Relaxed crystal structures

Ag4ZnGa (Pnma), relaxed in r2SCAN:
{"group": "Pnma", "cell": {"a": 7.651, "b": 2.906, "c": 17.724}, "sites": [["Ag", "4c", 0.057, 0.25, 0.0661], ["Ag", "4c", 0.0643, 0.25, 0.7999], ["Ag", "4c", 0.1046, 0.25, 0.5587], ["Ag", "4c", 0.1057, 0.25, 0.3265], ["Zn", "4c", 0.2482, 0.25, 0.9397], ["Ga", "4c", 0.257, 0.25, 0.1873]]}

NiZnGa4 (I4/mcm), relaxed in r2SCAN:
{"group": "I4/mcm", "cell": {"a": 6.127, "c": 9.75}, "sites": [["Ni", "4a", 0, 0, 0.25], ["Zn", "4c", 0, 0, 0], ["Ga", "16l", 0.1534, 0.6534, 0.1412]]}

NiZnGa4 (I4/mcm), relaxed in PBEsol:
{"group": "I4/mcm", "cell": {"a": 6.081, "c": 9.792}, "sites": [["Ni", "4a", 0, 0, 0.25], ["Zn", "4c", 0, 0, 0], ["Ga", "16l", 0.1539, 0.6539, 0.1398]]}

Pd4ZnSi (Pnma), relaxed in r2SCAN:
{"group": "Pnma", "cell": {"a": 6.96, "b": 2.943, "c": 16.643}, "sites": [["Pd", "4c", 0.0105, 0.25, 0.2157], ["Pd", "4c", 0.0311, 0.25, 0.9286], ["Pd", "4c", 0.1095, 0.25, 0.4418], ["Pd", "4c", 0.1668, 0.25, 0.6556], ["Zn", "4c", 0.2919, 0.25, 0.8127], ["Si", "4c", 0.2478, 0.25, 0.0467]]}

Pd4ZnSi (Pmc21), relaxed in r2SCAN:
{"group": "Pmc2_1", "cell": {"a": 3.992, "b": 7.675, "c": 5.573}, "sites": [["Pd", "2a", 0, 0.4529, 0.04], ["Pd", "2b", 0.5, 0.0574, 0.962], ["Pd", "2a", 0, 0.8328, 0.1389], ["Pd", "2b", 0.5, 0.6965, 0.8264], ["Si", "2a", 0, 0.8493, 0.697], ["Zn", "2b", 0.5, 0.6327, 0.2738]]}

CsZnTl4 (Immm), relaxed in r2SCAN:
{"group": "Immm", "cell": {"a": 5.172, "b": 8.404, "c": 19.527}, "sites": [["Cs", "4i", 0, 0, 0.2963], ["Zn", "4e", 0.2458, 0, 0], ["Tl", "4h", 0, 0.188, 0.5], ["Tl", "4j", 0.5, 0, 0.1384], ["Tl", "8l", 0, 0.2292, 0.099]]}

CsZnTl4 (Cmcm), relaxed in r2SCAN:
{"group": "Cmcm", "cell": {"a": 4.872, "b": 19.063, "c": 8.202}, "sites": [["Cs", "4c", 0, 0.1211, 0.25], ["Zn", "4c", 0, 0.7748, 0.25], ["Tl", "8f", 0, 0.3153, 0.0551], ["Tl", "4c", 0, 0.9274, 0.25], ["Tl", "4b", 0, 0.5, 0]]}

ZrNi4Zn (F-43m), relaxed in r2SCAN:
{"group": "F-43m", "cell": {"a": 6.711}, "sites": [["Zr", "4a", 0, 0, 0], ["Ni", "16e", 0.6241, 0.6241, 0.6241], ["Zn", "4c", 0.25, 0.25, 0.25]]}
